Relaxed surfaces of Pb4Sn2TeHfO13 (P21)

Miller indices refer to the conventional cell with roughly a = 7.5 Å, b = 10.7 Å, c = 7.5 Å, beta = 90.0°. A slab's termination, or an adsorbate's site, needn't be the most stable one. Unless it was free, the lattice is the bulk crystal's, which may come from another functional.

A (011) slab (4 Hf, 52 O, 16 Pb, 8 Sn and 4 Te atoms), relaxed in r2SCAN with the first 35 atoms held:
84
Lattice="7.5306 0 0 -0.0052 13.0849 0 0 0 27.2249" pbc="T T F"
O 0.391 2.346 11.432
O 3.309 2.299 11.409
O 7.088 9.029 11.411
O 4.302 9.05 11.367
O 5.684 11.428 11.419
O 1.842 12.077 11.669
O 5.693 5.447 11.794
Pb 3.757 0.121 12.346
Pb 7.487 0.095 12.377
Pb 1.838 9.851 12.382
Sn 1.886 3.27 12.461
Te 5.668 9.814 12.47
Pb 5.748 3.275 12.586
Pb 0.054 6.484 12.595
Pb 3.784 6.463 12.63
O 0.371 4.201 13.499
O 3.351 4.222 13.505
O 5.683 8.174 13.506
O 7.095 10.609 13.529
O 4.291 10.576 13.562
O 1.858 1.521 13.663
O 4.232 6.311 14.996
O 7.15 6.349 15.033
O 5.681 3.702 15.136
O 1.86 10.293 15.067
O 0.448 12.919 15.172
O 3.234 12.884 15.207
Sn 0.009 4.394 15.539
Hf 3.779 4.387 15.529
Pb 1.793 7.748 15.52
Pb 5.703 1.025 15.62
Te 1.874 1.095 15.556
Sn 5.655 7.628 15.557
Sn 0.002 10.905 15.583
Hf 3.763 10.893 15.58
O 1.868 6.245 7.722
O 1.87 1.555 8.802
O 4.224 10.588 8.843
O 5.674 8.026 8.872
O 7.165 10.646 8.859
O 3.251 4.135 9.128
O 0.415 4.201 9.073
Pb 1.757 11.976 9.146
O 5.674 2.651 9.253
Pb 5.768 5.474 9.295
Sn 0.087 2.212 9.444
Te 1.892 5.504 9.369
Sn 7.473 8.701 9.43
Sn 5.639 11.856 9.438
Hf 3.689 2.199 9.475
Hf 3.843 8.701 9.464
O 1.862 9.269 9.594
O 7.161 0.161 9.686
O 4.222 0.185 9.757
O 0.358 6.744 9.945
O 3.323 6.753 9.944
O 1.835 4.996 11.269
O 3.265 2.374 15.845
O 0.445 2.354 15.918
O 5.661 11.612 15.918
O 1.873 4.994 16.102
O 4.19 8.92 16.12
O 7.179 8.911 16.085
O 1.926 0.778 17.418
O 7.017 4.524 17.531
O 4.285 4.721 17.481
O 5.732 7.099 17.551
O 3.16 10.941 17.551
O 0.374 11.192 17.574
O 1.925 7.572 17.809
O 5.711 1.121 17.885
Pb 3.853 8.685 18.434
Pb 2.177 5.362 18.572
Pb 7.422 8.332 18.634
Sn 1.9 12.184 18.562
Te 5.665 5.39 18.706
Pb 3.72 1.91 18.842
Pb 7.391 2.413 18.792
Pb 6.052 11.986 18.827
O 3.463 12.949 19.549
O 4.213 6.269 19.554
O 7.115 6.257 19.574
O 5.674 3.752 19.655
O 0.371 12.873 19.661

A (001) slab (4 Hf, 52 O, 16 Pb, 8 Sn and 4 Te atoms), relaxed in r2SCAN:
84
Lattice="7.5306 0 0 0 10.6928 0 0 0 30.688" pbc="T T F"
O 6.713 5.264 7.359
Pb 1.745 3.584 7.793
O 7.222 2.419 8.119
O 4.123 2.748 8.112
Sn 5.763 3.758 8.072
O 3.388 10.561 8.134
Pb 3.305 8.516 8.257
Pb 7.322 6.416 9.366
Hf 3.844 1.168 9.54
O 1.881 2.004 9.545
O 1.477 5.028 9.496
O 5.763 0.509 9.685
Sn 0.001 1.349 9.837
O 1.779 8.598 9.776
O 5.701 4.708 9.851
O 4.383 2.659 11.074
O 3.256 10.586 11.093
O 7.149 2.776 11.208
O 0.469 10.586 11.182
Pb 1.891 4.127 11.495
Te 5.651 3.957 11.639
Pb 5.731 9.215 11.6
Te 1.896 9.285 11.554
O 7.058 5.267 11.979
O 0.436 8.091 12.001
O 3.287 8.085 12.038
O 4.277 5.165 12.111
O 1.862 5.88 13.335
O 1.88 10.035 13.342
O 5.714 3.197 13.4
O 5.674 7.504 13.409
Sn 0.004 6.66 13.475
Hf 3.757 6.651 13.487
O 5.701 10.644 13.481
Pb 0.059 1.284 13.636
Pb 3.793 1.273 13.569
O 7.17 5.325 15.034
O 3.323 7.914 15.034
O 0.4 7.965 15.007
O 4.189 5.353 15.067
Pb 1.841 3.95 15.336
Sn 1.898 9.316 15.316
Sn 5.653 3.969 15.372
Pb 5.711 9.296 15.352
O 3.363 0.006 15.621
O 4.229 2.568 15.654
O 7.151 2.619 15.681
O 0.381 10.671 15.654
Pb 3.759 6.619 17.119
Pb 7.493 6.63 17.052
Sn 0.017 1.314 17.213
Hf 3.795 1.304 17.201
O 1.85 5.298 17.207
O 1.878 2.158 17.279
O 5.672 4.689 17.346
O 1.837 8.543 17.288
O 5.69 0.533 17.353
O 3.275 10.511 18.577
O 4.265 2.739 18.65
O 7.115 2.745 18.687
O 0.494 10.613 18.709
Te 1.9 9.303 19.049
Pb 1.82 3.869 19.088
Te 5.656 3.939 19.134
Pb 5.661 9.473 19.193
O 7.083 5.239 19.506
O 0.402 8.123 19.48
O 4.295 5.24 19.595
O 3.169 8.005 19.614
O 1.85 10.055 20.837
O 5.773 3.252 20.912
Sn 0.02 6.695 20.851
O 1.788 5.855 21.003
Hf 3.708 6.515 21.148
O 5.67 7.351 21.143
O 6.075 10.375 21.192
Pb 0.23 1.069 21.322
Pb 4.247 3.17 22.431
O 4.163 5.215 22.554
O 0.33 7.765 22.569
O 3.429 8.095 22.576
Sn 1.788 9.105 22.616
Pb 5.807 8.931 22.895
O 0.839 10.61 23.329

A (110) slab (4 Hf, 52 O, 16 Pb, 8 Sn and 4 Te atoms), relaxed in r2SCAN with the first 34 atoms held:
84
Lattice="7.5417 0 0 0.0052 13.0784 0 0 0 27.2333" pbc="T T F"
Sn 0.013 0.009 11.668
Te 3.772 0.012 11.684
Sn 1.864 3.263 11.679
Pb 5.795 3.282 11.725
Te 3.78 6.532 11.656
Sn 7.539 6.546 11.665
Pb 1.719 9.782 11.673
Hf 5.696 9.807 11.665
O 4.242 8.348 12.047
O 7.24 8.51 12.022
O 3.36 1.854 12.125
O 0.322 1.972 12.114
O 5.569 5.938 12.052
O 1.988 12.518 12.109
O 3.328 6.301 13.502
O 4.185 12.883 13.576
O 1.958 3.664 13.671
O 0.302 6.262 13.657
O 5.599 10.228 13.705
O 7.25 12.849 13.689
Pb 7.458 2.059 14.711
Pb 3.682 2.16 14.698
Pb 1.762 11.931 14.721
Hf 1.862 5.444 14.754
Pb 5.838 5.427 14.775
Pb 3.876 8.754 14.775
Sn 5.694 11.968 14.754
Pb 0.099 8.707 14.866
O 1.816 1.012 15.514
O 5.742 7.599 15.581
O 5.62 0.612 15.814
O 7.235 11.124 15.824
O 0.317 4.67 15.855
O 1.937 7.181 15.857
O 5.434 6.137 7.461
O 2.052 12.58 7.519
O 0.219 2.095 7.611
O 7.329 8.639 7.619
Pb 5.86 1.289 8.537
Pb 4.082 4.76 8.545
Pb 1.663 7.76 8.529
Pb 7.256 10.738 8.526
Hf 1.595 1.058 8.624
Sn 5.884 7.62 8.636
Pb 3.471 11.292 8.568
Pb 0.335 4.244 8.671
O 5.824 3.39 9.409
O 1.728 9.908 9.369
O 5.584 9.35 9.602
O 0.137 0.298 9.663
O 1.944 2.806 9.685
O 7.402 6.819 9.657
O 3.235 0.223 9.832
O 4.288 6.728 9.776
O 5.551 0.638 11.217
O 0.332 4.564 11.166
O 3.365 4.695 11.167
O 2.007 7.155 11.165
O 7.226 11.127 11.205
O 4.224 11.279 11.238
O 4.197 11.091 15.933
O 3.313 4.642 16.01
O 1.951 11.52 17.242
O 4.143 2.465 17.266
O 5.611 5.043 17.295
O 3.434 8.953 17.27
Hf 5.607 1.045 17.724
O 0.441 8.972 17.691
O 7.102 2.481 17.777
Sn 0.03 4.442 17.797
Sn 1.933 7.571 17.79
Sn 7.541 10.957 17.778
Te 3.787 4.35 17.896
Te 3.763 10.868 17.884
Pb 1.784 1.135 18.028
Pb 5.687 7.61 18.098
O 1.932 3.763 18.205
O 5.63 10.28 18.178
O 4.206 12.751 18.171
O 3.409 6.282 18.286
O 7.174 12.86 18.269
O 0.376 6.344 18.37
O 4.465 3.938 19.515
O 3.08 10.47 19.504

A (010) slab (2 Hf, 26 O, 8 Pb, 4 Sn and 2 Te atoms), relaxed in r2SCAN with the first 21 atoms held:
42
Lattice="7.5306 0 0 -0.0052 7.5417 0 0 0 26.5042" pbc="T T F"
Pb 5.693 3.675 10.938
Sn 1.881 0.009 10.952
Te 1.863 3.768 10.958
Pb 5.737 7.451 11.028
O 1.846 1.979 11.672
O 0.435 4.175 12.218
O 3.239 4.221 12.21
O 5.688 1.809 12.346
O 0.36 7.239 12.31
O 3.341 7.247 12.332
O 5.67 5.614 12.846
Sn -0.002 5.683 13.644
Hf 3.768 5.688 13.632
Pb 3.778 1.712 13.658
Pb 0.049 1.752 13.655
O 1.858 5.59 14.463
O 4.221 7.233 14.898
O 4.297 4.235 15.045
O 7.139 7.224 14.95
O 7.083 4.186 15.052
O 5.677 1.981 15.561
O 1.841 1.904 7.406
O 5.703 1.961 8.09
Sn 0.144 1.836 8.428
Hf 3.621 1.871 8.358
O 3.325 0.443 9.524
O 0.311 0.327 9.631
O 3.246 3.268 9.63
O 0.389 3.344 9.694
O 1.872 5.532 10.275
Pb 1.754 3.789 16.19
Sn 5.645 0.04 16.395
Te 5.65 3.754 16.359
Pb 1.797 0.065 16.451
O 5.684 5.583 17.048
O 7.143 3.502 17.528
O 1.832 5.578 17.535
O 4.02 0.015 17.628
O 4.236 3.497 17.577
O 7.276 0.064 17.655
Pb 3.85 5.609 18.682
Pb 7.388 5.633 18.717
